Relaxed point defects in SbAs2Se8W4 (P-1)

Each is one defect in a periodic cell, named by the atoms that it adds and removes. Nearby atoms may have rearranged, and its site needn't be the most stable one. Unless it was free, the lattice is the bulk crystal's, which may come from another functional.

Sb in place of one W atom (As12Sb7Se48W23, charge -3), relaxed in r2SCAN+rVV10:
90
Lattice="9.8619 -5.704 -0.3543 9.8617 5.7013 -0.427 5.2601 -1.0778 18.2054" pbc="T T T"
Sb 15.218 0.032 0.277
As 12.171 2.058 0.251
As 12.145 -2.063 0.421
As 8.843 3.614 0.417
As 5.612 2.051 0.527
As 8.924 -3.661 0.569
Sb 8.642 0.077 0.556
As 5.554 -2.076 0.651
Sb 2.066 -0.019 0.83
Se 16.357 -1.095 3.548
Se 14.714 1.762 3.584
Se 11.62 -3.996 3.689
Se 13.085 -1.067 3.715
Se 9.842 -0.839 3.701
Se 11.466 1.864 3.722
Se 8.004 -4.011 3.836
Se 8.175 1.867 3.849
Se 9.835 4.69 3.796
Se 6.595 -1.067 3.967
Se 4.927 1.754 3.975
Se 3.321 -1.092 4.067
W 16.45 -2.962 5.24
W 18.035 -0.174 5.158
W 14.803 -0.111 5.285
W 13.185 2.741 5.334
W 11.623 -5.865 5.439
W 13.273 -2.988 5.36
W 11.551 0.019 5.413
Sb 9.869 -2.87 5.499
W 8.252 0.015 5.538
W 9.893 2.801 5.46
W 6.509 -2.984 5.628
W 5.001 -0.112 5.677
Se 19.83 -0.995 6.74
Se 16.486 -1.068 6.911
Se 18.016 1.713 6.879
Se 14.925 -3.924 7.001
Se 13.209 -1.057 6.998
Se 14.854 1.782 6.964
Se 11.604 1.884 7.089
Se 11.757 -3.978 7.153
Se 8.311 1.882 7.212
Se 6.724 -1.054 7.256
Se 9.971 -0.807 7.252
Se 3.441 -1.061 7.423
Se 21.597 -0.051 9.939
Se 18.309 -0.053 10.068
Se 16.671 2.804 10.118
Se 16.668 -2.901 10.16
Se 15.025 -0.048 10.201
Se 13.383 -2.897 10.285
Se 11.737 -0.051 10.33
Se 13.383 2.802 10.255
Se 10.094 -2.901 10.407
Se 10.097 2.798 10.374
Se 8.449 -0.046 10.458
Se 5.159 -0.049 10.593
W 20.019 -0.993 11.685
W 18.382 1.86 11.727
W 16.733 -0.987 11.817
W 15.09 -3.843 11.901
W 13.448 -0.983 11.948
W 15.094 1.862 11.863
W 13.442 4.716 11.912
W 11.804 -3.838 12.024
W 11.805 1.858 11.993
W 10.156 -0.989 12.071
W 8.52 1.863 12.122
W 6.873 -0.981 12.207
Se 21.724 -0.023 13.282
Se 20.094 -2.881 13.365
Se 18.441 -0.031 13.413
Se 16.802 -2.881 13.499
Se 15.155 -0.023 13.547
Se 16.809 2.825 13.454
Se 15.153 -5.735 13.583
Se 13.515 -2.878 13.625
Se 13.515 2.823 13.593
Se 11.861 -0.034 13.675
Se 10.229 -2.879 13.755
Se 8.582 -0.024 13.804
Sb 22.906 -1.06 16.928
As 19.443 0.962 16.972
As 19.379 -3.107 17.081
As 16.087 2.582 17.114
As 16.154 -4.751 17.223
Sb 16.313 -1.127 17.177
As 12.835 0.971 17.181
As 12.847 -3.142 17.406
Sb 9.736 -1.112 17.438

Sb in place of one W atom (As12Sb7Se48W23, charge -2, atomic moments summing to 0.7 μB), relaxed in r2SCAN+rVV10:
90
Lattice="9.8619 -5.704 -0.3543 9.8617 5.7013 -0.427 5.2601 -1.0778 18.2054" pbc="T T T"
Sb 15.22 0.033 0.265
As 12.173 2.049 0.253
As 12.143 -2.061 0.396
As 8.844 3.616 0.423
As 8.921 -3.671 0.54
Sb 8.643 0.068 0.53
As 5.613 2.047 0.526
As 5.557 -2.073 0.65
Sb 2.078 -0.007 0.797
Se 16.345 -1.104 3.55
Se 14.712 1.758 3.585
Se 11.603 -3.994 3.74
Se 13.084 -1.066 3.715
Se 9.84 -0.837 3.736
Se 11.465 1.868 3.723
Se 8.172 1.872 3.849
Se 9.836 4.692 3.808
Se 8.022 -4.01 3.883
Se 6.593 -1.065 3.969
Se 4.925 1.751 3.977
Se 3.328 -1.102 4.066
W 16.448 -2.967 5.244
W 18.016 -0.181 5.163
W 14.799 -0.113 5.289
W 13.186 2.736 5.338
W 11.641 -5.873 5.445
W 13.277 -2.983 5.366
W 11.559 0.027 5.419
Sb 9.872 -2.838 5.51
W 8.242 0.027 5.544
W 9.891 2.799 5.464
W 6.5 -2.98 5.633
W 5 -0.115 5.68
Se 19.828 -0.994 6.738
Se 18.024 1.713 6.848
Se 16.473 -1.076 6.919
Se 14.925 -3.928 7.006
Se 13.21 -1.054 7.006
Se 14.851 1.778 6.971
Se 11.744 -3.979 7.126
Se 11.604 1.89 7.096
Se 9.969 -0.803 7.235
Se 8.309 1.889 7.221
Se 6.721 -1.051 7.262
Se 3.451 -1.072 7.431
Se 21.599 -0.051 9.941
Se 18.309 -0.054 10.071
Se 16.67 2.803 10.118
Se 16.668 -2.902 10.161
Se 15.025 -0.048 10.204
Se 13.385 -2.899 10.285
Se 11.737 -0.05 10.332
Se 13.382 2.802 10.255
Se 10.094 -2.901 10.41
Se 10.097 2.802 10.379
Se 8.448 -0.045 10.461
Se 5.159 -0.05 10.594
W 20.021 -0.988 11.684
W 18.381 1.859 11.727
W 16.732 -0.988 11.817
W 15.091 -3.843 11.9
W 13.447 -0.987 11.945
W 15.094 1.864 11.862
W 13.443 4.715 11.911
W 11.806 -3.838 12.024
W 11.806 1.86 11.993
W 10.156 -0.989 12.071
W 8.519 1.865 12.122
W 6.872 -0.984 12.205
Se 21.726 -0.023 13.28
Se 20.094 -2.879 13.363
Se 18.44 -0.032 13.413
Se 16.802 -2.882 13.498
Se 15.153 -0.023 13.543
Se 16.809 2.825 13.453
Se 15.153 -5.736 13.581
Se 13.516 -2.878 13.624
Se 13.515 2.822 13.593
Se 11.863 -0.034 13.672
Se 10.228 -2.88 13.753
Se 8.58 -0.024 13.801
Sb 22.907 -1.068 16.916
As 19.443 0.966 16.973
As 19.385 -3.11 17.075
As 16.097 2.587 17.126
As 16.15 -4.747 17.197
Sb 16.314 -1.122 17.155
As 12.839 0.967 17.189
As 12.844 -3.143 17.395
Sb 9.749 -1.117 17.42

As in place of one W atom (As13Sb6Se48W23, charge +1), loosely relaxed in r2SCAN+rVV10:
90
Lattice="9.8619 -5.704 -0.3543 9.8617 5.7013 -0.427 5.2601 -1.0778 18.2054" pbc="T T T"
Sb 15.24 0.054 0.192
As 12.166 2.036 0.177
As 12.127 -2.045 0.307
As 8.892 -3.658 0.365
Sb 8.663 0.014 0.4
As 8.849 3.645 0.365
As 5.554 -2.041 0.523
As 5.606 2.012 0.468
Sb 2.086 0.027 0.648
Se 16.358 -1.092 3.586
Se 14.75 1.884 3.566
Se 13.132 -0.932 3.688
Se 11.475 1.874 3.692
Se 11.301 -3.939 3.765
Se 8.262 1.758 3.824
Se 9.807 4.656 3.777
Se 8.093 -3.948 3.875
Se 6.581 -1.05 3.945
Se 9.904 -1.092 3.862
Se 5.037 1.767 3.982
Se 3.268 -1.033 4.067
W 16.602 -3.022 5.23
W 18.07 -0.108 5.155
W 14.811 0.037 5.251
W 13.174 2.791 5.329
As 13.183 -3.484 5.409
W 11.583 0.064 5.412
W 11.521 -5.851 5.455
W 9.748 -3.028 5.509
W 8.295 -0.098 5.541
W 9.902 2.76 5.456
W 6.596 -2.942 5.629
W 4.999 -0.137 5.685
Se 19.791 -1.041 6.767
Se 16.472 -1.062 6.851
Se 13.235 -0.948 6.947
Se 15.064 -3.924 7.012
Se 14.876 1.875 6.963
Se 10.028 -1.065 7.11
Se 11.609 1.902 7.105
Se 11.417 -3.945 7.157
Se 8.403 1.778 7.229
Se 8.228 -3.931 7.28
Se 6.716 -1.039 7.29
Se 3.393 -1.018 7.437
Se 21.597 -0.054 10.002
Se 18.306 -0.058 10.131
Se 16.669 -2.905 10.211
Se 16.671 2.798 10.177
Se 13.384 -2.904 10.338
Se 15.02 -0.051 10.257
Se 13.38 2.798 10.311
Se 11.733 -0.054 10.387
Se 10.098 2.799 10.439
Se 10.092 -2.905 10.474
Se 8.449 -0.051 10.52
Se 5.158 -0.056 10.651
W 20.019 -0.993 11.739
W 18.379 1.854 11.785
W 15.094 -3.847 11.95
W 16.727 -0.994 11.868
W 15.092 1.861 11.915
W 13.443 -0.991 11.994
W 11.806 1.856 12.048
W 13.442 4.709 11.967
W 11.806 -3.84 12.08
W 10.155 -0.993 12.13
W 8.518 1.864 12.173
W 6.87 -0.989 12.257
Se 21.724 -0.026 13.332
Se 20.093 -2.884 13.414
Se 16.802 -2.887 13.547
Se 18.435 -0.04 13.464
Se 16.807 2.82 13.505
Se 15.151 -5.74 13.631
Se 15.148 -0.028 13.59
Se 13.515 2.816 13.645
Se 13.521 -2.882 13.669
Se 11.863 -0.04 13.724
Se 10.227 -2.887 13.808
Se 8.576 -0.025 13.85
Sb 22.896 -1.097 16.801
As 19.433 0.959 16.905
Sb 16.333 -1.12 17.035
As 16.145 -4.721 17.073
As 19.406 -3.098 17.05
As 16.1 2.589 17.07
As 12.818 -3.12 17.242
As 12.853 0.963 17.171
Sb 9.752 -1.098 17.28

As in place of one W atom (As13Sb6Se48W23, charge +3), relaxed in r2SCAN+rVV10:
90
Lattice="9.8619 -5.704 -0.3543 9.8617 5.7013 -0.427 5.2601 -1.0778 18.2054" pbc="T T T"
Sb 15.187 0.03 0.106
As 12.098 2.026 0.114
As 12.067 -2.021 0.248
As 8.811 -3.664 0.298
As 8.782 3.669 0.295
Sb 8.609 0.028 0.357
As 5.522 2.031 0.387
As 5.488 -2.026 0.467
Sb 2.03 0.028 0.655
Se 16.37 -1.094 3.512
Se 14.742 1.809 3.544
Se 11.32 -4.002 3.641
Se 11.47 1.885 3.635
Se 13.059 -0.95 3.688
Se 9.753 4.595 3.666
Se 8.11 -3.97 3.801
Se 6.632 -1.112 3.849
Se 9.899 -1.081 3.787
Se 8.206 1.769 3.814
Se 3.281 -1 4.048
Se 4.99 1.678 3.99
W 18.096 -0.13 5.084
W 16.551 -2.958 5.217
W 11.397 -5.851 5.338
W 14.864 -0.04 5.258
W 13.166 2.775 5.272
W 9.788 -3.038 5.397
W 11.553 0.083 5.371
W 9.915 2.759 5.402
As 13.729 -2.664 5.46
W 8.281 -0.129 5.486
W 6.611 -2.965 5.564
W 5.133 -0.193 5.623
Se 19.786 -1.048 6.724
Se 11.532 -3.924 6.916
Se 16.547 -1.037 6.876
Se 14.894 1.871 6.901
Se 15.086 -4.043 7.015
Se 10.03 -1.093 7.045
Se 13.212 -0.827 7.058
Se 11.611 1.926 7.072
Se 8.284 -3.936 7.189
Se 8.384 1.781 7.162
Se 6.778 -1.105 7.269
Se 3.376 -0.95 7.295
Se 21.607 -0.049 10.076
Se 18.319 -0.055 10.21
Se 16.68 -2.902 10.291
Se 15.033 -0.046 10.338
Se 16.685 2.8 10.255
Se 13.396 -2.902 10.417
Se 13.392 2.802 10.385
Se 10.104 -2.903 10.548
Se 11.742 -0.052 10.467
Se 10.11 2.803 10.516
Se 8.459 -0.047 10.598
Se 5.17 -0.056 10.73
W 20.03 -0.989 11.82
W 16.738 -0.991 11.95
W 18.394 1.857 11.868
W 15.106 -3.846 12.031
W 15.105 1.869 11.995
W 13.45 4.712 12.045
W 13.454 -0.987 12.077
W 11.819 1.859 12.128
W 11.818 -3.833 12.16
W 10.164 -0.992 12.209
W 6.881 -0.987 12.34
W 8.53 1.87 12.254
Se 21.735 -0.021 13.402
Se 20.106 -2.883 13.488
Se 18.445 -0.038 13.54
Se 16.812 -2.884 13.624
Se 16.819 2.82 13.58
Se 15.159 -5.74 13.706
Se 13.532 -2.88 13.744
Se 15.159 -0.022 13.662
Se 13.526 2.82 13.72
Se 11.87 -0.038 13.798
Se 10.239 -2.883 13.885
Se 8.587 -0.02 13.922
Sb 22.831 -1.096 16.718
As 19.375 0.961 16.871
As 19.325 -3.093 16.966
Sb 16.261 -1.115 16.975
As 16.055 2.615 17.046
As 16.099 -4.735 17.07
As 12.793 0.965 17.127
As 12.757 -3.096 17.207
Sb 9.665 -1.097 17.243

As in place of one W atom (As13Sb6Se48W23, charge -3), loosely relaxed in r2SCAN+rVV10:
90
Lattice="9.8619 -5.704 -0.3543 9.8617 5.7013 -0.427 5.2601 -1.0778 18.2054" pbc="T T T"
Sb 15.226 0.037 0.285
As 12.182 2.046 0.268
As 12.144 -2.067 0.416
As 8.856 3.623 0.447
As 8.915 -3.658 0.551
As 5.555 -2.081 0.646
Sb 8.656 0.049 0.561
As 5.625 2.046 0.56
Sb 2.078 0.007 0.85
Se 16.367 -1.094 3.542
Se 14.734 1.766 3.591
Se 13.095 -1.068 3.708
Se 9.841 -0.908 3.75
Se 11.466 1.842 3.727
Se 11.534 -3.961 3.76
Se 9.837 4.672 3.802
Se 8.093 -3.976 3.898
Se 8.171 1.845 3.855
Se 6.581 -1.067 3.962
Se 4.904 1.758 3.985
Se 3.308 -1.091 4.064
W 16.444 -2.961 5.241
W 18.041 -0.181 5.16
W 14.817 -0.114 5.285
W 13.187 2.74 5.335
W 11.613 -5.869 5.444
W 13.247 -2.975 5.363
W 11.561 -0.004 5.416
As 9.856 -2.758 5.511
W 8.239 -0.009 5.542
W 9.892 2.778 5.464
W 6.532 -2.97 5.629
W 4.985 -0.115 5.679
Se 19.828 -1.014 6.741
Se 16.494 -1.066 6.919
Se 14.902 -3.92 6.996
Se 13.221 -1.057 7.006
Se 14.874 1.785 6.958
Se 11.664 -3.941 7.096
Se 11.606 1.863 7.089
Se 8.237 -3.954 7.243
Se 9.969 -0.878 7.216
Se 8.306 1.862 7.213
Se 6.71 -1.054 7.266
Se 3.43 -1.061 7.431
Se 21.595 -0.047 9.931
Se 18.307 -0.049 10.06
Se 16.671 2.806 10.11
Se 16.666 -2.899 10.152
Se 15.023 -0.046 10.193
Se 13.381 2.803 10.247
Se 13.38 -2.896 10.277
Se 11.734 -0.049 10.323
Se 10.093 -2.899 10.404
Se 10.095 2.799 10.366
Se 8.449 -0.044 10.451
Se 5.158 -0.048 10.587
W 20.017 -0.991 11.676
W 18.38 1.862 11.722
W 16.731 -0.984 11.809
W 15.089 -3.84 11.893
W 13.446 -0.981 11.939
W 15.093 1.864 11.855
W 13.44 4.718 11.904
W 11.803 -3.836 12.018
W 11.803 1.86 11.986
W 10.155 -0.986 12.066
W 8.519 1.865 12.114
W 6.873 -0.979 12.199
Se 21.722 -0.022 13.274
Se 20.093 -2.878 13.358
Se 18.439 -0.03 13.406
Se 16.806 2.827 13.448
Se 16.8 -2.878 13.491
Se 15.153 -0.021 13.538
Se 15.151 -5.733 13.573
Se 13.514 -2.875 13.617
Se 13.513 2.825 13.585
Se 10.227 -2.877 13.749
Se 11.861 -0.031 13.669
Se 8.58 -0.02 13.798
Sb 22.909 -1.077 16.931
As 19.442 0.956 16.972
As 19.397 -3.116 17.101
As 16.104 2.59 17.149
As 16.151 -4.753 17.212
Sb 16.322 -1.124 17.173
As 12.855 0.965 17.219
As 12.839 -3.137 17.389
Sb 9.741 -1.1 17.452

As in place of one W atom (As13Sb6Se48W23, charge -2, atomic moments summing to 0.8 μB), loosely relaxed in r2SCAN+rVV10:
90
Lattice="9.8619 -5.704 -0.3543 9.8617 5.7013 -0.427 5.2601 -1.0778 18.2054" pbc="T T T"
Sb 15.24 0.024 0.227
As 12.18 2.044 0.232
As 12.14 -2.067 0.345
As 8.858 3.628 0.417
As 8.905 -3.669 0.474
Sb 8.655 0.038 0.481
As 5.62 2.056 0.502
As 5.567 -2.076 0.592
Sb 2.084 0.014 0.771
Se 16.354 -1.107 3.555
Se 14.74 1.764 3.604
Se 13.093 -1.065 3.714
Se 11.464 1.839 3.741
Se 11.525 -3.959 3.801
Se 9.842 -0.916 3.769
Se 9.837 4.692 3.829
Se 8.098 -3.978 3.925
Se 8.175 1.84 3.868
Se 6.578 -1.063 3.968
Se 4.899 1.759 3.999
Se 3.316 -1.104 4.075
W 18.009 -0.166 5.174
W 16.448 -2.975 5.254
W 14.812 -0.118 5.299
W 13.188 2.729 5.348
W 13.243 -2.959 5.378
W 11.57 -0.01 5.43
W 11.646 -5.855 5.456
As 9.835 -2.721 5.541
W 9.891 2.778 5.476
W 6.535 -2.957 5.642
W 8.232 -0.016 5.557
W 4.985 -0.118 5.691
Se 19.826 -0.995 6.74
Se 16.483 -1.08 6.931
Se 14.9 -3.921 7.008
Se 13.223 -1.05 7.029
Se 14.878 1.784 6.97
Se 11.663 -3.942 7.099
Se 11.603 1.863 7.1
Se 9.969 -0.881 7.232
Se 8.31 1.859 7.225
Se 8.234 -3.957 7.25
Se 6.707 -1.049 7.287
Se 3.441 -1.075 7.444
Se 21.597 -0.047 9.947
Se 18.308 -0.051 10.077
Se 16.67 2.805 10.125
Se 16.667 -2.9 10.168
Se 15.024 -0.046 10.211
Se 13.382 -2.898 10.292
Se 11.735 -0.049 10.34
Se 13.38 2.803 10.261
Se 10.093 -2.9 10.419
Se 10.095 2.805 10.387
Se 8.447 -0.045 10.47
Se 5.158 -0.048 10.602
W 20.019 -0.985 11.691
W 18.379 1.861 11.736
W 16.731 -0.987 11.824
W 15.09 -3.84 11.907
W 15.093 1.867 11.869
W 13.441 4.716 11.918
W 11.804 -3.836 12.032
W 13.445 -0.985 11.952
W 11.805 1.862 12
W 10.155 -0.987 12.081
W 8.517 1.866 12.13
W 6.871 -0.983 12.212
Se 21.725 -0.022 13.289
Se 20.093 -2.876 13.369
Se 18.439 -0.03 13.419
Se 16.801 -2.879 13.506
Se 16.807 2.827 13.461
Se 15.151 -5.734 13.588
Se 13.515 -2.876 13.631
Se 15.152 -0.022 13.55
Se 13.514 2.824 13.6
Se 11.862 -0.032 13.68
Se 10.227 -2.878 13.762
Se 8.578 -0.022 13.81
Sb 22.912 -1.096 16.867
As 19.44 0.954 16.939
As 19.393 -3.113 17.036
As 16.147 -4.751 17.145
Sb 16.322 -1.116 17.111
As 16.108 2.59 17.115
As 12.861 0.974 17.181
As 12.839 -3.142 17.317
Sb 9.754 -1.102 17.384

Se in place of one W atom (As12Sb6Se49W23, charge -2), relaxed in r2SCAN+rVV10:
90
Lattice="9.8619 -5.704 -0.3543 9.8617 5.7013 -0.427 5.2601 -1.0778 18.2054" pbc="T T T"
Sb 15.226 0.039 0.24
As 12.155 2.039 0.246
As 12.115 -2.063 0.343
As 8.879 -3.652 0.422
As 8.84 3.631 0.426
Sb 8.639 0.011 0.464
As 5.543 -2.071 0.597
As 5.607 2.045 0.574
Sb 2.056 0.028 0.771
Se 13.117 -0.712 3.344
Se 16.334 -1.158 3.632
Se 14.769 1.856 3.62
Se 11.407 -3.977 3.793
Se 8.235 1.726 3.839
Se 11.457 1.848 3.758
Se 9.792 4.626 3.796
Se 8.119 -3.988 3.882
Se 9.923 -1.149 3.874
Se 6.599 -1.072 3.966
Se 3.27 -1.048 4.088
Se 4.936 1.733 4.058
W 18.068 -0.133 5.168
W 16.557 -3.1 5.252
W 14.717 -0.033 5.287
W 13.184 2.794 5.345
Se 13.205 -2.203 5.372
W 11.658 -0.04 5.408
W 11.522 -5.874 5.459
W 9.809 -3.094 5.502
W 9.863 2.736 5.475
W 6.636 -2.969 5.639
W 8.316 -0.126 5.551
W 4.994 -0.169 5.698
Se 16.454 -1.125 6.849
Se 19.784 -1.059 6.773
Se 14.905 1.864 6.944
Se 14.953 -3.951 6.969
Se 11.555 -3.947 7.071
Se 10.05 -1.128 7.097
Se 11.593 1.861 7.071
Se 8.379 1.741 7.247
Se 8.27 -3.96 7.281
Se 6.736 -1.062 7.291
Se 13.262 -0.706 7.326
Se 3.389 -1.023 7.437
Se 21.599 -0.049 9.949
Se 18.31 -0.056 10.085
Se 16.673 2.801 10.133
Se 16.672 -2.903 10.164
Se 15.035 -0.047 10.224
Se 13.385 -2.902 10.292
Se 13.382 2.799 10.263
Se 10.095 -2.902 10.425
Se 11.727 -0.05 10.355
Se 10.099 2.802 10.395
Se 8.453 -0.051 10.475
Se 5.162 -0.051 10.599
W 20.024 -0.988 11.695
W 18.384 1.857 11.744
W 16.737 -0.994 11.833
W 15.096 -3.845 11.905
W 15.095 1.866 11.876
W 13.445 4.714 11.92
W 11.806 -3.839 12.036
W 13.447 -0.988 11.954
W 11.807 1.861 12.009
W 10.155 -0.993 12.094
W 8.519 1.863 12.134
W 6.872 -0.986 12.215
Se 21.73 -0.024 13.292
Se 20.093 -2.878 13.377
Se 18.444 -0.035 13.427
Se 16.803 -2.887 13.511
Se 16.81 2.825 13.468
Se 15.153 -5.735 13.589
Se 13.521 -2.879 13.63
Se 15.154 -0.025 13.555
Se 13.517 2.824 13.606
Se 11.867 -0.036 13.687
Se 10.231 -2.885 13.772
Se 8.578 -0.025 13.817
Sb 22.895 -1.108 16.854
As 19.413 0.958 16.953
As 16.134 -4.747 17.122
As 19.396 -3.121 17.078
Sb 16.312 -1.115 17.101
As 16.092 2.596 17.126
As 12.834 0.963 17.217
As 12.793 -3.124 17.287
Sb 9.739 -1.082 17.406

Se in place of one W atom (As12Sb6Se49W23, charge -1, atomic moments summing to 0.9 μB), relaxed in r2SCAN+rVV10:
90
Lattice="9.8619 -5.704 -0.3543 9.8617 5.7013 -0.427 5.2601 -1.0778 18.2054" pbc="T T T"
Sb 15.221 0.037 0.183
As 12.153 2.041 0.208
As 12.117 -2.062 0.307
As 8.873 -3.653 0.393
Sb 8.642 0.008 0.419
As 8.839 3.629 0.393
As 5.6 2.043 0.525
As 5.541 -2.066 0.568
Sb 2.057 0.013 0.718
Se 13.118 -0.733 3.364
Se 16.34 -1.145 3.626
Se 14.758 1.852 3.62
Se 11.385 -3.976 3.789
Se 8.231 1.729 3.849
Se 11.468 1.844 3.755
Se 9.777 4.61 3.792
Se 8.124 -3.986 3.89
Se 9.916 -1.135 3.87
Se 6.614 -1.09 3.958
Se 3.271 -1.01 4.121
Se 4.962 1.727 4.051
W 18.072 -0.134 5.174
W 16.563 -3.063 5.26
W 14.729 -0.037 5.294
W 13.182 2.797 5.35
Se 13.196 -2.223 5.381
W 11.649 -0.042 5.417
W 11.458 -5.85 5.466
W 9.802 -3.06 5.508
W 9.874 2.724 5.48
W 6.627 -2.98 5.644
W 8.31 -0.127 5.558
W 5.063 -0.15 5.7
Se 19.772 -1.074 6.789
Se 16.462 -1.11 6.868
Se 14.98 -3.956 6.989
Se 14.894 1.863 6.955
Se 11.53 -3.947 7.093
Se 10.044 -1.115 7.115
Se 11.604 1.86 7.084
Se 8.377 1.745 7.25
Se 8.272 -3.958 7.283
Se 6.751 -1.078 7.309
Se 13.265 -0.726 7.327
Se 3.388 -0.986 7.414
Se 21.6 -0.051 9.964
Se 18.311 -0.057 10.1
Se 16.674 2.799 10.148
Se 16.673 -2.904 10.18
Se 15.035 -0.049 10.238
Se 13.386 -2.903 10.306
Se 13.383 2.799 10.277
Se 10.095 -2.903 10.44
Se 11.729 -0.052 10.37
Se 10.101 2.8 10.409
Se 8.453 -0.051 10.49
Se 5.162 -0.054 10.615
W 20.024 -0.99 11.707
W 16.737 -0.995 11.845
W 18.384 1.855 11.756
W 15.097 -3.846 11.917
W 15.096 1.865 11.888
W 13.446 4.712 11.933
W 11.807 -3.84 12.047
W 13.448 -0.989 11.966
W 11.808 1.86 12.021
W 10.155 -0.995 12.106
W 8.521 1.862 12.146
W 6.873 -0.988 12.227
Se 21.73 -0.025 13.302
Se 20.095 -2.88 13.388
Se 18.444 -0.037 13.438
Se 16.804 -2.889 13.522
Se 16.811 2.823 13.478
Se 15.154 -5.737 13.6
Se 13.522 -2.881 13.64
Se 15.154 -0.026 13.566
Se 13.518 2.822 13.618
Se 11.867 -0.037 13.698
Se 10.232 -2.886 13.783
Se 8.578 -0.025 13.827
Sb 22.897 -1.109 16.82
As 19.414 0.97 16.921
As 19.39 -3.126 17.033
As 16.129 -4.746 17.099
Sb 16.314 -1.116 17.063
As 16.085 2.586 17.087
As 12.835 0.964 17.186
As 12.788 -3.129 17.259
Sb 9.738 -1.089 17.365

Se in place of one Sb atom (As12Sb5Se49W24, charge -1), relaxed in r2SCAN+rVV10:
90
Lattice="9.8619 -5.704 -0.3543 9.8617 5.7013 -0.427 5.2601 -1.0778 18.2054" pbc="T T T"
As 12.165 2.045 0.085
As 12.133 -2.068 0.231
Sb 15.244 0.035 0.178
As 8.983 -3.658 0.379
As 8.967 3.622 0.402
As 5.461 -1.978 0.547
Sb 8.709 -0.002 0.452
As 5.527 1.915 0.558
Se 16.403 -1.059 3.604
Se 14.749 1.806 3.642
Se 13.114 -1.046 3.727
Se 11.465 -3.904 3.81
Se 11.459 1.803 3.775
Se 9.829 4.664 3.829
Se 8.173 -3.905 3.947
Se 9.831 -1.059 3.865
Se 8.174 1.806 3.903
Se 6.54 -1.041 3.986
Se 4.878 1.804 4.049
Se 3.245 -1.047 4.113
W 18.107 -0.092 5.202
W 16.459 -2.946 5.285
W 14.822 -0.088 5.324
W 13.168 -2.937 5.416
W 13.171 2.763 5.37
W 11.536 -5.789 5.5
W 9.887 -2.948 5.542
W 11.535 -0.088 5.458
W 9.885 2.766 5.502
W 8.248 -0.088 5.584
W 6.599 -2.936 5.668
W 4.956 -0.09 5.717
Se 19.817 -1.029 6.809
Se 16.527 -1.031 6.938
Se 14.88 -3.883 7.023
Se 14.884 1.825 6.978
Se 13.244 -1.022 7.067
Se 11.594 1.825 7.111
Se 11.596 -3.878 7.156
Se 9.955 -1.03 7.195
Se 8.311 1.822 7.242
Se 8.305 -3.878 7.281
Se 6.67 -1.025 7.324
Se 3.383 -1.03 7.457
Se 21.607 -0.046 10.012
Se 18.315 -0.053 10.137
Se 16.674 -2.905 10.221
Se 16.679 2.803 10.183
Se 15.027 -0.047 10.265
Se 13.389 2.806 10.315
Se 13.392 -2.901 10.354
Se 11.741 -0.051 10.398
Se 10.107 2.806 10.443
Se 10.104 -2.899 10.485
Se 8.457 -0.047 10.53
Se 5.166 -0.049 10.664
W 20.027 -0.987 11.746
W 18.386 1.86 11.79
W 16.734 -0.991 11.874
W 15.1 1.867 11.92
W 15.101 -3.842 11.965
W 13.451 -0.987 12.005
W 13.451 4.714 11.976
W 11.815 -3.835 12.094
W 10.165 -0.987 12.141
W 11.816 1.862 12.052
W 8.529 1.867 12.179
W 6.879 -0.987 12.267
Se 21.733 -0.024 13.348
Se 20.103 -2.878 13.421
Se 18.441 -0.036 13.472
Se 16.815 2.823 13.516
Se 15.162 -5.738 13.647
Se 16.814 -2.882 13.558
Se 15.157 -0.02 13.597
Se 13.529 -2.877 13.691
Se 11.873 -0.03 13.736
Se 13.524 2.819 13.658
Se 10.232 -2.881 13.822
Se 8.583 -0.018 13.865
As 15.87 2.226 16.821
As 15.966 -4.407 16.858
Sb 22.96 -1.126 16.863
As 19.464 0.951 16.888
Sb 16.343 -1.129 16.986
As 19.444 -3.15 17.051
Sb 10.015 -1.074 17.105
As 12.827 0.944 17.319
As 12.79 -3.111 17.351
Se 7.21 -1.093 17.435
